Relaxed structures from a DFT study of a Si dangling bond (backed by two N and one O) near the interface of Si2N2O on Si(001)

They can include metastable forms and reference structures, such as a clean host or a free molecule. Learned potentials proposed many of the starting structures, and made any amorphous part.

A reaction's end (FH9N50O25Si161), relaxed in r2SCAN:
246
Lattice="11.5491 0 0 0 11.5491 0 -0.0578 0.2343 28.0609" pbc="T T T"
O 7.365 7.477 0.108
N 11.304 0.281 0.191
N 3.499 3.348 0.362
Si 9.491 3.92 0.714
Si 6.529 11.49 0.675
Si 1.343 0.367 0.949
Si 5.104 3.709 0.924
Si 5.898 7.634 0.865
Si 1.388 7.787 0.896
Si 9.684 0.12 0.996
Si 10.494 7.821 0.983
Si 2.071 4.051 1.137
Si 5.808 1.817 2.108
Si 9.628 5.883 2.071
Si 5.958 9.649 2.1
Si 1.885 9.825 2.068
Si 5.588 5.717 2.188
Si 9.759 9.683 2.249
Si 9.51 2.08 2.259
Si 1.665 2.131 2.427
Si 1.923 6.004 2.365
Si 7.65 5.821 3.444
Si 3.895 9.765 3.387
Si 3.804 1.928 3.49
Si 7.613 2 3.599
Si 11.473 5.784 3.596
Si 7.786 9.623 3.567
Si 0.082 9.749 3.634
Si 11.347 2.054 3.748
Si 3.827 5.936 3.69
Si 3.827 0.054 4.889
Si 3.832 3.891 4.872
Si 7.667 3.948 4.9
Si 7.681 7.709 4.912
Si 11.527 7.766 4.926
Si 3.866 7.901 4.918
Si 7.695 11.586 4.91
Si 11.507 0.085 5.016
Si 11.471 3.959 5.052
Si 1.923 0.077 6.297
Si 5.756 0.067 6.258
Si 9.574 0.053 6.337
Si 1.925 3.9 6.272
Si 5.74 3.946 6.253
Si 9.537 3.943 6.34
Si 1.922 7.788 6.274
Si 5.768 7.807 6.301
Si 9.598 7.751 6.303
Si 5.761 2.015 7.61
Si 1.938 5.831 7.614
Si 5.733 5.848 7.641
Si 1.921 2.002 7.652
Si 9.578 2.001 7.668
Si 9.582 5.844 7.695
Si 1.897 9.702 7.656
Si 5.761 9.729 7.664
Si 9.574 9.68 7.685
Si 3.847 2.026 8.994
Si 7.655 2.01 9.016
Si 11.528 2.003 8.996
Si 0.009 5.802 8.983
Si 3.821 5.82 9.017
Si 7.646 5.836 9.032
Si 3.828 9.717 9.02
Si 11.528 9.693 9.02
Si 7.656 9.724 9.055
Si 0.004 7.723 10.322
Si 3.825 7.757 10.334
Si -0.018 0.095 10.363
Si 3.837 0.128 10.366
Si 7.659 0.121 10.408
Si -0.005 3.9 10.399
Si 3.818 3.906 10.418
Si 7.66 3.903 10.416
Si 7.643 7.767 10.36
Si 9.613 7.728 11.635
Si 9.614 0.105 11.726
Si 1.913 0.164 11.722
Si 5.72 7.725 11.71
Si 1.917 7.759 11.694
Si 5.728 0.127 11.773
Si 1.894 3.898 11.815
Si 5.734 3.881 11.794
Si 9.612 3.893 11.763
Si 9.626 9.654 12.945
Si 1.907 9.742 12.953
Si 5.697 9.675 12.987
Si 5.749 5.814 13.117
Si 1.923 5.87 13.115
Si 9.575 5.858 13.057
Si 9.657 1.98 13.177
Si 1.891 1.995 13.261
Si 5.722 2.009 13.256
Si 7.67 9.539 14.205
Si 3.774 9.695 14.338
Si 0 9.823 14.276
Si 11.493 5.987 14.387
Si 7.736 1.935 14.528
Si 3.853 5.797 14.51
Si 7.68 5.773 14.471
Si 3.791 1.983 14.708
Si 11.517 2.036 14.689
Si 7.663 11.364 15.593
Si 7.603 7.746 15.734
Si 3.781 7.8 15.718
Si -0.02 7.993 15.662
Si 0.001 4.184 15.846
Si 7.824 3.884 15.904
Si 3.799 11.439 15.908
Si 11.438 11.49 15.937
Si 3.809 3.998 16.087
Si 9.562 8.216 16.909
Si 5.849 10.688 16.893
Si 1.855 7.86 17.074
Si 5.653 8.171 17.062
Si 5.9 3.665 17.225
Si 1.826 11.101 17.249
Si 9.369 11.115 17.167
Si 9.74 4.412 17.322
Si 1.798 4.636 17.321
O 9.291 1.004 18.001
N 1.685 6.295 18.02
N 1.904 9.44 17.969
N 9.109 9.585 18.053
N 6.09 2.188 18.26
H 10.082 3.342 18.283
O 5.322 7.26 18.431
O 1.49 3.5 18.488
Si 9.773 6.575 18.464
N 1.93 0.656 18.593
N 6.315 4.688 18.622
Si 6.16 0.49 18.722
N 8.264 7.149 19.091
Si 1.726 2.198 19.414
Si 5.506 5.968 19.421
Si 8.854 1.453 19.485
Si 6.647 3.258 19.503
Si 8.307 8.843 19.48
N 11.022 7.037 19.647
N 4.862 11.206 19.599
Si 3.318 0.335 19.698
Si 1.117 6.546 19.674
Si 1.657 9.445 19.673
N 7.502 0.472 19.873
H 7.918 6.668 19.916
O 6.823 9.381 19.926
N 3.374 2.042 19.954
N 8.247 3.012 19.968
N 4.11 5.124 19.989
O 0.081 9.645 20.023
N 2.112 7.898 20.322
O 10.125 1.157 20.445
N 2.522 10.621 20.588
Si 4.12 3.399 20.656
Si 10.852 8.394 20.724
Si 5.516 10.001 20.741
O 5.712 3.11 20.841
N 1.339 5.303 20.776
O 6.277 6.458 20.83
N 0.807 2.479 20.934
N 9.233 8.782 20.947
Si 2.999 5.456 21.234
N 4.738 8.573 21.419
Si 7.493 0.328 21.59
Si 10.847 2.056 21.592
Si 8.434 3.26 21.685
O 10.047 3.485 21.789
Si 1.337 3.893 21.78
Si 3.086 8.109 21.783
N 3.055 3.862 21.867
N 6.027 11.123 21.985
H 7.696 4.434 22.127
Si 5.916 7.439 22.104
O -0.016 8.197 22.19
Si 2.414 10.764 22.262
N 8.713 10.972 22.339
N 8.034 1.765 22.488
N 3.063 6.565 22.505
Si 8.69 9.289 22.488
N 7.172 8.469 22.748
O 3.606 11.714 22.71
O 1.061 11.415 22.812
N 2.591 9.237 22.948
Si 5.126 0.308 23.213
N 10.747 1.413 23.216
Si 9.131 0.711 23.411
N 5.162 2.019 23.38
H 6.04 2.52 23.413
N 0.805 4.256 23.434
N 5.386 6.375 23.463
H 6.781 8.812 23.627
Si 11.116 8.088 23.756
Si 0.803 1.057 23.886
O 7.952 6.062 23.87
N 10.543 6.511 23.945
N 9.742 9.132 23.925
N 2.188 2.103 23.962
Si 3.778 5.953 23.981
Si 3.865 2.586 24.294
N 3.493 4.291 24.43
Si 11.321 5.106 24.423
Si 6.53 5.958 24.611
Si 2.252 9.351 24.612
Si 1.884 3.661 24.661
Si 9.217 5.951 24.827
H 1.955 10.738 24.816
N 5.397 11.347 24.814
N 0.907 8.241 24.851
N 8.509 11.565 24.905
N 9.875 4.357 25.014
H 5.228 10.397 25.12
O 6.548 4.454 25.217
Si 9.194 10.035 25.29
O 0.555 0.678 25.448
N 3.212 6.744 25.406
O 3.545 9.232 25.662
O 6.432 7.09 25.786
N 0.662 5.545 25.876
Si 1.523 6.985 25.877
N 4.111 2.058 25.972
Si 5.414 0.966 26.067
N 6.854 1.95 26.143
O 8.054 9.186 26.099
O 8.922 6.69 26.246
N 9.79 1.738 26.316
N 1.625 3.243 26.336
O 10.374 10.492 26.321
Si 8.253 0.982 26.368
Si 9.759 3.432 26.441
Si 10.971 0.467 26.559
Si 6.871 3.618 26.595
Si 7.696 7.699 26.607
Si 3.581 7.912 26.631
H 2.185 11.14 27.028
Si 2.943 2.461 27.149
F 1.653 10.347 27.074
Si 0.789 4.432 27.254
N 8.365 3.883 27.359
N 2.03 7.636 27.397
O 5.433 11.652 27.46
O 5.775 4.232 27.574
H 10.025 8.195 27.635
N 10.784 3.983 27.694
O 4.736 8.025 27.723
O 2.399 1.027 27.813
N 8.129 0.299 28.009

A reaction's end (FH9N50O25Si161), relaxed in r2SCAN:
246
Lattice="11.5491 0 0 0 11.5491 0 -0.0578 0.2343 28.0609" pbc="T T T"
O 7.386 7.468 0.108
N 11.304 0.251 0.178
H 3.383 9.763 0.162
N 3.497 3.342 0.362
Si 9.49 3.911 0.72
Si 6.536 11.477 0.674
Si 1.358 0.357 0.9
Si 5.1 3.692 0.926
Si 5.922 7.576 0.88
Si 1.38 7.783 0.905
Si 9.685 0.101 0.99
Si 10.489 7.808 0.988
Si 2.069 4.031 1.14
Si 5.809 1.8 2.106
Si 9.635 5.868 2.079
Si 5.942 9.623 2.078
Si 1.862 9.825 2.065
Si 5.613 5.681 2.216
Si 9.746 9.67 2.248
Si 9.512 2.064 2.254
Si 1.664 2.101 2.419
Si 1.932 5.991 2.36
Si 3.883 9.754 3.377
Si 3.801 1.915 3.486
Si 7.666 5.799 3.464
Si 7.615 1.984 3.596
Si 11.484 5.778 3.598
Si 7.768 9.606 3.556
Si 0.067 9.745 3.634
Si 11.35 2.044 3.744
Si 3.833 5.926 3.692
Si 3.825 0.041 4.884
Si 3.832 3.878 4.87
Si 7.676 3.926 4.909
Si 7.679 7.7 4.914
Si 11.526 7.761 4.926
Si 3.862 7.895 4.915
Si 7.69 11.57 4.905
Si 11.502 0.079 5.018
Si 11.475 3.948 5.049
Si 1.921 0.068 6.294
Si 5.753 0.057 6.255
Si 1.927 3.89 6.271
Si 5.742 3.935 6.252
Si 9.545 3.93 6.345
Si 9.598 7.745 6.303
Si 1.921 7.782 6.274
Si 5.765 7.8 6.3
Si 9.569 11.592 6.336
Si 5.76 2.006 7.609
Si 1.937 5.823 7.612
Si 5.732 5.839 7.639
Si 1.921 1.992 7.652
Si 9.579 1.989 7.67
Si 9.582 5.836 7.694
Si 1.897 9.696 7.656
Si 5.761 9.721 7.664
Si 9.574 9.673 7.687
Si 3.847 2.019 8.993
Si 7.654 2.004 9.016
Si 11.529 1.994 8.997
Si 0.009 5.797 8.982
Si 3.82 5.814 9.015
Si 7.646 5.83 9.031
Si 3.828 9.711 9.02
Si 11.529 9.687 9.021
Si 7.656 9.718 9.055
Si 0.005 7.718 10.322
Si 3.825 7.751 10.332
Si -0.016 0.089 10.365
Si 3.838 0.123 10.366
Si 7.66 0.116 10.408
Si -0.006 3.895 10.397
Si 3.818 3.901 10.417
Si 7.66 3.899 10.415
Si 7.643 7.761 10.36
Si 9.614 7.725 11.635
Si 9.615 0.103 11.727
Si 1.915 0.161 11.723
Si 5.72 7.721 11.709
Si 1.917 7.756 11.694
Si 5.728 0.124 11.774
Si 1.894 3.895 11.814
Si 5.734 3.878 11.794
Si 9.612 3.89 11.763
Si 9.627 9.652 12.945
Si 1.908 9.739 12.953
Si 5.697 9.672 12.986
Si 5.749 5.812 13.117
Si 1.924 5.868 13.114
Si 9.576 5.856 13.058
Si 9.658 1.978 13.177
Si 1.891 1.994 13.261
Si 5.723 2.007 13.256
Si 7.67 9.537 14.203
Si 3.775 9.696 14.338
Si 0.001 9.823 14.277
Si 11.495 5.988 14.387
Si 7.737 1.935 14.528
Si 3.853 5.799 14.509
Si 7.681 5.772 14.471
Si -0.031 2.037 14.689
Si 3.791 1.985 14.707
Si 7.663 11.362 15.59
Si 7.604 7.746 15.734
Si 3.783 7.801 15.719
Si -0.017 7.994 15.663
Si 0.003 4.186 15.847
Si 7.826 3.884 15.905
Si 3.8 11.441 15.907
Si 11.44 11.492 15.937
Si 3.81 4.001 16.086
Si 9.564 8.217 16.908
Si 5.849 10.691 16.892
Si 1.859 7.866 17.075
Si 5.656 8.176 17.062
Si 5.899 3.67 17.224
Si 9.369 11.116 17.164
Si 9.743 4.414 17.323
Si 1.801 4.643 17.323
Si 1.829 11.108 17.25
O 9.283 1.009 17.99
N 1.689 6.303 18.023
N 1.909 9.447 17.972
N 9.111 9.586 18.053
N 6.088 2.194 18.261
H 10.087 3.344 18.285
O 5.325 7.27 18.434
O 1.494 3.509 18.491
Si 9.775 6.578 18.464
N 1.933 0.662 18.597
N 6.313 4.694 18.621
Si 6.159 0.496 18.721
N 8.267 7.15 19.094
Si 1.73 2.206 19.415
Si 5.508 5.977 19.422
Si 8.852 1.46 19.476
Si 6.646 3.265 19.503
Si 8.311 8.845 19.479
N 11.025 7.047 19.644
N 4.86 11.209 19.6
Si 3.319 0.342 19.704
Si 1.118 6.555 19.675
Si 1.657 9.456 19.674
N 7.503 0.477 19.869
H 7.924 6.67 19.921
O 6.827 9.385 19.921
N 3.377 2.05 19.954
N 8.246 3.018 19.963
N 4.109 5.137 19.989
O 0.078 9.655 20.016
N 2.113 7.911 20.328
O 10.13 1.166 20.428
N 2.514 10.632 20.598
Si 4.119 3.411 20.654
Si 10.855 8.403 20.721
Si 5.522 10.005 20.737
O 5.712 3.123 20.841
N 1.334 5.316 20.781
O 6.279 6.463 20.834
N 0.812 2.486 20.935
N 9.235 8.783 20.948
Si 2.997 5.468 21.233
N 4.743 8.579 21.413
Si 7.5 0.332 21.586
Si 10.849 2.059 21.58
Si 8.439 3.265 21.679
O 10.052 3.492 21.779
Si 1.334 3.904 21.783
Si 3.095 8.12 21.783
N 3.051 3.874 21.861
N 6.036 11.122 21.981
H 7.7 4.438 22.124
Si 5.919 7.447 22.106
O 0.001 8.214 22.184
Si 2.418 10.781 22.272
N 8.719 10.976 22.336
N 8.041 1.769 22.481
N 3.062 6.577 22.509
Si 8.694 9.293 22.488
N 7.174 8.479 22.748
O 3.617 11.733 22.691
O 1.065 11.385 22.865
N 2.627 9.257 22.963
Si 5.136 0.31 23.206
N 10.755 1.411 23.195
Si 9.14 0.718 23.404
N 5.18 2.019 23.373
H 6.058 2.519 23.415
N 0.815 4.277 23.447
N 5.381 6.391 23.47
H 6.776 8.833 23.62
Si 11.131 8.096 23.747
Si 0.807 1.067 23.895
N 2.201 2.103 23.941
O 7.954 6.071 23.854
N 10.554 6.519 23.937
N 9.754 9.136 23.921
Si 3.777 5.937 23.979
Si 3.879 2.578 24.284
N 3.513 4.278 24.403
Si 11.324 5.116 24.442
Si 1.905 3.652 24.642
Si 6.536 5.981 24.61
Si 2.348 9.25 24.622
Si 9.22 5.962 24.81
N 0.94 8.242 24.837
N 5.402 11.353 24.808
N 8.517 11.572 24.903
N 9.869 4.364 25.007
H 5.247 10.402 25.119
F 2.08 10.737 25.079
O 6.549 4.483 25.227
Si 9.218 10.048 25.284
N 3.177 6.67 25.43
O 0.498 0.844 25.463
O 3.668 9.102 25.616
O 6.453 7.13 25.768
N 0.596 5.586 25.924
Si 1.502 6.987 25.897
N 4.114 2.069 25.963
Si 5.413 0.981 26.055
N 6.851 1.968 26.137
O 8.094 9.204 26.12
O 8.932 6.699 26.23
N 9.751 1.758 26.341
N 1.646 3.293 26.319
O 10.428 10.515 26.276
Si 8.235 0.986 26.367
Si 9.743 3.451 26.442
Si 10.95 0.515 26.555
Si 6.867 3.635 26.599
Si 7.718 7.714 26.606
Si 3.606 7.827 26.643
Si 2.934 2.456 27.137
Si 0.781 4.438 27.259
N 8.357 3.913 27.365
N 2.02 7.707 27.384
O 5.458 11.668 27.445
O 5.766 4.237 27.577
H 10.031 8.185 27.636
N 10.781 3.967 27.698
O 4.746 7.834 27.744
O 2.37 1.051 27.789
H 3.72 10.426 27.763
N 8.129 0.284 28.004

A reaction's end (FH9N50O25Si161), relaxed in r2SCAN:
246
Lattice="11.5491 0 0 0 11.5491 0 -0.0578 0.2343 28.0609" pbc="T T T"
O 7.372 7.46 0.102
F 3.57 9.966 0.057
N 11.329 0.249 0.17
N 3.51 3.322 0.368
Si 9.501 3.918 0.724
Si 6.553 11.496 0.673
Si 1.359 0.346 0.932
Si 5.112 3.69 0.934
Si 5.897 7.597 0.851
Si 1.36 7.787 0.898
Si 9.702 0.107 0.987
Si 10.475 7.81 0.993
Si 2.086 4.037 1.139
Si 5.821 1.806 2.12
Si 9.625 5.874 2.084
Si 5.939 9.634 2.067
Si 1.858 9.813 2.075
Si 5.596 5.7 2.199
Si 9.526 2.068 2.254
Si 9.746 9.677 2.252
Si 1.671 2.112 2.417
Si 1.926 5.999 2.357
Si 3.882 9.755 3.377
Si 3.807 1.915 3.49
Si 7.65 5.808 3.455
Si 7.762 9.613 3.55
Si 7.629 1.988 3.601
Si 11.478 5.777 3.597
Si 0.064 9.742 3.643
Si 11.357 2.043 3.747
Si 3.826 5.931 3.69
Si 3.831 3.883 4.869
Si 7.673 3.935 4.906
Si 7.676 7.706 4.91
Si 11.521 7.758 4.93
Si 3.861 7.898 4.917
Si 3.822 11.588 4.887
Si 7.691 11.571 4.906
Si 11.5 0.077 5.022
Si 11.475 3.95 5.05
Si 1.919 0.07 6.297
Si 5.752 0.06 6.255
Si 1.927 3.893 6.272
Si 5.74 3.937 6.251
Si 9.542 3.934 6.343
Si 9.592 7.744 6.304
Si 1.919 7.783 6.274
Si 5.764 7.801 6.299
Si 9.566 11.595 6.339
Si 5.758 2.008 7.609
Si 1.936 5.825 7.613
Si 5.732 5.841 7.638
Si 1.919 1.995 7.653
Si 9.575 1.993 7.67
Si 9.58 5.837 7.696
Si 1.895 9.696 7.657
Si 5.759 9.723 7.663
Si 9.573 9.673 7.687
Si 3.844 2.021 8.994
Si 7.651 2.006 9.017
Si 11.526 1.997 8.997
Si 0.007 5.798 8.983
Si 3.82 5.816 9.015
Si 7.644 5.83 9.032
Si 3.827 9.713 9.02
Si 11.527 9.688 9.021
Si 7.654 9.719 9.055
Si 0.003 7.719 10.322
Si 3.824 7.752 10.332
Si -0.019 0.091 10.364
Si 3.836 0.124 10.366
Si 7.658 0.117 10.408
Si -0.008 3.896 10.398
Si 3.816 3.902 10.417
Si 7.657 3.9 10.417
Si 7.641 7.762 10.36
Si 9.612 7.725 11.635
Si 9.613 0.103 11.727
Si 1.912 0.162 11.722
Si 5.719 7.722 11.71
Si 1.916 7.756 11.694
Si 5.726 0.125 11.774
Si 1.892 3.896 11.814
Si 5.731 3.878 11.795
Si 9.61 3.89 11.763
Si 9.625 9.652 12.945
Si 1.906 9.74 12.952
Si 5.696 9.673 12.987
Si 5.747 5.812 13.118
Si 1.922 5.869 13.114
Si 9.574 5.857 13.058
Si 9.656 1.979 13.177
Si 1.889 1.994 13.261
Si 5.72 2.007 13.257
Si 7.669 9.539 14.205
Si 3.773 9.695 14.338
Si 0 9.822 14.276
Si 11.492 5.988 14.387
Si 7.734 1.935 14.528
Si 3.851 5.798 14.511
Si 7.678 5.773 14.47
Si 3.789 1.984 14.708
Si 11.516 2.036 14.689
Si 7.662 11.364 15.594
Si 7.601 7.746 15.733
Si 3.778 7.801 15.719
Si -0.02 7.994 15.663
Si 0.001 4.186 15.846
Si 7.823 3.885 15.904
Si 3.798 11.44 15.907
Si 11.438 11.49 15.936
Si 3.808 4 16.087
Si 9.56 8.216 16.906
Si 5.847 10.689 16.893
Si 1.855 7.864 17.078
Si 5.652 8.174 17.061
Si 5.899 3.669 17.225
Si 1.827 11.105 17.25
Si 9.37 11.115 17.166
Si 9.74 4.414 17.321
Si 1.799 4.641 17.323
O 9.296 1.006 17.999
N 1.688 6.3 18.024
N 1.905 9.445 17.974
N 9.106 9.585 18.052
N 6.091 2.192 18.26
H 10.083 3.345 18.284
O 5.32 7.265 18.431
O 1.49 3.506 18.49
Si 9.771 6.576 18.461
N 1.932 0.662 18.593
N 6.313 4.692 18.623
Si 6.161 0.494 18.721
N 8.262 7.149 19.091
Si 1.728 2.204 19.414
Si 5.505 5.975 19.422
Si 8.857 1.456 19.482
Si 6.648 3.262 19.503
Si 8.302 8.844 19.477
N 11.022 7.04 19.642
N 4.861 11.212 19.598
Si 3.319 0.343 19.698
Si 1.117 6.55 19.678
Si 1.656 9.452 19.677
N 7.506 0.474 19.87
H 7.919 6.669 19.919
O 6.818 9.383 19.925
N 3.375 2.05 19.955
N 8.248 3.014 19.966
N 4.109 5.133 19.993
O 0.078 9.652 20.023
N 2.109 7.906 20.329
O 10.129 1.163 20.444
N 2.518 10.633 20.594
Si 4.121 3.408 20.656
Si 10.847 8.397 20.717
Si 5.514 10.008 20.74
O 5.714 3.116 20.841
N 1.34 5.307 20.781
O 6.272 6.47 20.831
N 0.813 2.481 20.936
N 9.228 8.784 20.943
Si 3 5.465 21.241
N 4.729 8.587 21.425
Si 7.499 0.331 21.586
Si 10.851 2.062 21.591
Si 8.438 3.263 21.682
O 10.05 3.49 21.787
Si 1.343 3.894 21.784
Si 3.078 8.121 21.794
N 3.061 3.87 21.873
N 6.03 11.132 21.98
H 7.697 4.435 22.123
Si 5.908 7.45 22.105
O -0.021 8.191 22.181
Si 2.418 10.774 22.268
N 8.717 10.974 22.338
N 8.041 1.767 22.485
N 3.056 6.576 22.513
Si 8.687 9.29 22.485
N 7.167 8.477 22.746
O 3.613 11.718 22.722
O 1.075 11.414 22.846
N 2.58 9.251 22.961
Si 5.136 0.319 23.209
N 10.756 1.418 23.215
Si 9.14 0.713 23.407
N 5.167 2.031 23.378
H 6.041 2.539 23.391
N 0.807 4.249 23.435
N 5.378 6.389 23.464
H 6.779 8.821 23.627
Si 11.105 8.069 23.742
Si 0.814 1.077 23.892
O 7.95 6.056 23.851
N 10.537 6.492 23.93
N 9.739 9.121 23.919
N 2.197 2.118 23.961
Si 3.772 5.967 23.992
Si 3.868 2.603 24.288
N 3.492 4.306 24.438
Si 11.317 5.094 24.418
Si 6.532 5.985 24.606
Si 2.216 9.336 24.621
Si 1.886 3.672 24.679
Si 9.211 5.94 24.813
N 0.89 8.204 24.833
N 5.424 11.362 24.807
N 8.532 11.566 24.906
N 9.871 4.35 25.013
H 1.815 10.672 24.962
H 5.243 10.418 25.123
O 6.545 4.494 25.237
Si 9.219 10.036 25.285
N 3.201 6.753 25.418
O 0.581 0.703 25.457
O 3.521 9.241 25.654
O 6.457 7.144 25.751
N 0.68 5.514 25.867
Si 1.515 6.975 25.874
Si 5.451 1.005 26.036
N 4.13 2.072 25.962
N 6.891 1.98 26.105
O 8.097 9.201 26.128
O 8.927 6.685 26.231
N 9.806 1.746 26.317
O 10.425 10.494 26.289
Si 8.27 0.991 26.36
N 1.635 3.218 26.351
Si 9.767 3.439 26.448
Si 10.985 0.483 26.544
Si 6.886 3.638 26.596
Si 7.717 7.71 26.604
Si 3.561 7.933 26.64
Si 2.959 2.432 27.151
Si 0.803 4.414 27.261
N 8.377 3.892 27.368
N 1.986 7.696 27.379
O 5.481 11.725 27.443
O 5.786 4.217 27.587
H 10.011 8.184 27.643
N 10.793 3.985 27.7
O 4.743 7.875 27.698
O 2.451 0.971 27.814
H 3.341 11.084 27.805
N 8.149 0.306 28

A reaction's end (FH9N50O25Si161), relaxed in r2SCAN:
246
Lattice="11.5491 0 0 0 11.5491 0 -0.0578 0.2343 28.0609" pbc="T T T"
O 7.379 7.477 0.114
N 11.293 0.277 0.185
N 3.489 3.345 0.355
Si 9.482 3.92 0.714
Si 6.519 11.478 0.67
Si 1.352 0.357 0.905
Si 5.092 3.7 0.917
Si 5.922 7.6 0.896
Si 1.394 7.758 0.925
Si 9.674 0.112 0.994
Si 10.498 7.809 0.993
Si 2.062 4.028 1.138
Si 1.891 9.819 2.047
Si 5.8 1.807 2.1
Si 9.631 5.873 2.08
Si 5.956 9.636 2.098
Si 5.605 5.689 2.21
Si 9.757 9.677 2.247
Si 9.505 2.075 2.255
Si 1.66 2.1 2.421
Si 1.929 5.974 2.38
Si 3.893 9.758 3.38
Si 3.799 1.92 3.485
Si 7.66 5.806 3.462
Si 7.607 1.992 3.593
Si 11.476 5.776 3.605
Si 7.785 9.615 3.566
Si 0.088 9.749 3.621
Si 11.345 2.048 3.744
Si 3.835 5.925 3.699
Si 3.827 0.047 4.885
Si 3.832 3.878 4.875
Si 7.671 3.932 4.908
Si 7.682 7.704 4.916
Si 11.53 7.767 4.921
Si 3.865 7.897 4.917
Si 7.695 11.58 4.907
Si 11.507 0.079 5.013
Si 11.471 3.948 5.055
Si 1.923 0.072 6.294
Si 5.756 0.061 6.256
Si 1.926 3.893 6.273
Si 5.741 3.937 6.256
Si 9.54 3.932 6.346
Si 9.601 7.749 6.302
Si 1.923 7.785 6.273
Si 5.767 7.803 6.301
Si 9.574 11.595 6.334
Si 5.762 2.008 7.611
Si 1.938 5.826 7.613
Si 5.733 5.843 7.64
Si 1.922 1.995 7.654
Si 9.581 1.991 7.671
Si 9.583 5.839 7.694
Si 1.898 9.699 7.655
Si 5.761 9.724 7.664
Si 9.575 9.676 7.686
Si -0.018 1.997 8.998
Si 3.848 2.021 8.995
Si 7.656 2.004 9.017
Si 0.01 5.799 8.983
Si 3.821 5.817 9.016
Si 7.647 5.833 9.031
Si 3.829 9.714 9.02
Si 11.529 9.69 9.02
Si 7.657 9.72 9.056
Si 0.005 7.72 10.321
Si 3.825 7.753 10.333
Si -0.016 0.091 10.365
Si 3.838 0.124 10.367
Si 7.66 0.117 10.41
Si -0.004 3.897 10.398
Si 3.819 3.903 10.418
Si 7.662 3.9 10.414
Si 7.643 7.763 10.36
Si 9.614 7.726 11.635
Si 9.616 0.103 11.727
Si 1.915 0.161 11.724
Si 5.721 7.722 11.71
Si 1.918 7.757 11.694
Si 5.729 0.124 11.775
Si 1.896 3.896 11.815
Si 5.736 3.879 11.793
Si 9.613 3.891 11.763
Si 9.627 9.652 12.945
Si 1.908 9.739 12.954
Si 5.698 9.672 12.988
Si 5.751 5.812 13.117
Si 1.925 5.869 13.114
Si 9.577 5.857 13.057
Si 9.659 1.979 13.177
Si 1.892 1.994 13.261
Si 5.724 2.008 13.257
Si 7.672 9.536 14.204
Si 3.776 9.694 14.339
Si 0.002 9.823 14.277
Si 11.495 5.987 14.386
Si 7.738 1.935 14.528
Si 3.855 5.797 14.509
Si 7.682 5.773 14.472
Si -0.03 2.037 14.689
Si 3.793 1.984 14.708
Si 7.666 11.361 15.591
Si 7.607 7.745 15.737
Si 3.785 7.799 15.719
Si -0.017 7.992 15.661
Si 0.003 4.186 15.847
Si 7.828 3.884 15.905
Si 3.803 11.44 15.908
Si 11.441 11.491 15.938
Si 3.811 4 16.085
Si 9.567 8.216 16.912
Si 5.852 10.689 16.892
Si 1.859 7.861 17.072
Si 5.657 8.174 17.063
Si 5.901 3.668 17.222
Si 1.83 11.104 17.249
Si 9.371 11.116 17.165
Si 9.745 4.414 17.326
Si 1.801 4.638 17.322
O 9.286 1.008 17.993
N 1.687 6.299 18.022
N 1.91 9.441 17.967
N 9.115 9.587 18.055
N 6.09 2.192 18.258
H 10.09 3.343 18.284
O 5.328 7.266 18.435
O 1.495 3.502 18.488
Si 9.78 6.577 18.47
N 1.933 0.656 18.597
N 6.316 4.692 18.619
Si 6.162 0.494 18.72
N 8.271 7.152 19.097
Si 1.731 2.2 19.415
Si 5.51 5.972 19.422
Si 8.854 1.459 19.478
Si 6.648 3.262 19.501
Si 8.316 8.846 19.482
N 4.865 11.207 19.598
Si 3.322 0.336 19.703
Si 1.119 6.55 19.676
N 11.027 7.044 19.655
Si 1.66 9.448 19.669
N 7.503 0.478 19.87
H 7.924 6.671 19.922
O 6.833 9.386 19.925
N 3.378 2.045 19.953
N 8.248 3.018 19.962
N 4.113 5.131 19.989
O 0.083 9.651 20.013
N 2.114 7.904 20.326
O 10.129 1.163 20.432
N 2.524 10.615 20.589
Si 4.121 3.403 20.656
Si 10.861 8.405 20.729
Si 5.524 10.005 20.737
O 5.715 3.116 20.84
N 1.339 5.309 20.777
O 6.284 6.457 20.832
N 0.81 2.483 20.932
N 9.241 8.785 20.953
Si 3 5.461 21.232
N 4.749 8.573 21.409
Si 7.496 0.335 21.587
Si 10.849 2.057 21.583
Si 8.439 3.267 21.678
O 10.052 3.49 21.779
Si 1.336 3.898 21.78
Si 3.1 8.116 21.778
N 3.054 3.868 21.864
N 6.034 11.123 21.984
H 7.703 4.443 22.123
Si 5.924 7.443 22.103
O 0.005 8.234 22.198
Si 2.42 10.778 22.262
N 8.716 10.979 22.338
N 8.036 1.773 22.482
N 3.065 6.573 22.505
Si 8.694 9.298 22.49
O 3.615 0.199 22.655
N 7.176 8.478 22.747
O 1.051 11.396 22.807
N 2.644 9.253 22.963
Si 5.125 0.317 23.201
N 10.749 1.413 23.201
Si 9.134 0.722 23.407
N 5.168 2.026 23.375
H 6.048 2.522 23.434
N 0.806 4.276 23.437
N 5.387 6.384 23.466
H 6.775 8.833 23.617
Si 11.134 8.125 23.762
Si 0.803 1.047 23.886
N 2.186 2.102 23.946
O 7.957 6.084 23.867
N 9.748 9.151 23.932
Si 3.778 5.942 23.975
N 10.563 6.545 23.952
Si 3.865 2.581 24.289
N 3.496 4.286 24.417
Si 11.325 5.126 24.429
Si 1.886 3.652 24.645
Si 6.535 5.969 24.611
Si 2.361 9.29 24.624
Si 9.225 5.982 24.821
N 5.383 11.353 24.803
N 0.939 8.297 24.866
F 2.223 10.847 24.902
N 8.501 11.582 24.903
N 9.871 4.383 25.006
H 5.245 10.399 25.111
O 6.55 4.465 25.213
Si 9.186 10.054 25.291
O 0.484 0.763 25.447
N 3.194 6.725 25.404
O 3.597 9.17 25.721
O 6.434 7.1 25.789
N 0.627 5.583 25.898
Si 1.512 7 25.89
N 4.102 2.066 25.966
Si 5.391 0.964 26.068
O 8.048 9.202 26.101
N 6.829 1.958 26.153
O 8.928 6.716 26.24
N 9.747 1.767 26.333
N 1.622 3.274 26.321
O 10.367 10.518 26.319
Si 8.227 0.993 26.371
Si 9.739 3.461 26.435
Si 10.935 0.512 26.559
Si 6.856 3.63 26.596
Si 7.697 7.713 26.609
Si 3.598 7.837 26.669
H 1.693 10.423 27.033
Si 2.922 2.452 27.138
H 1.075 10.018 27.088
Si 0.779 4.444 27.254
N 8.349 3.914 27.358
N 2.03 7.63 27.413
O 5.426 11.639 27.453
O 5.757 4.249 27.568
H 10.044 8.185 27.639
N 10.772 3.993 27.689
O 2.37 1.046 27.795
O 4.737 7.921 27.769
N 8.117 0.292 28.007
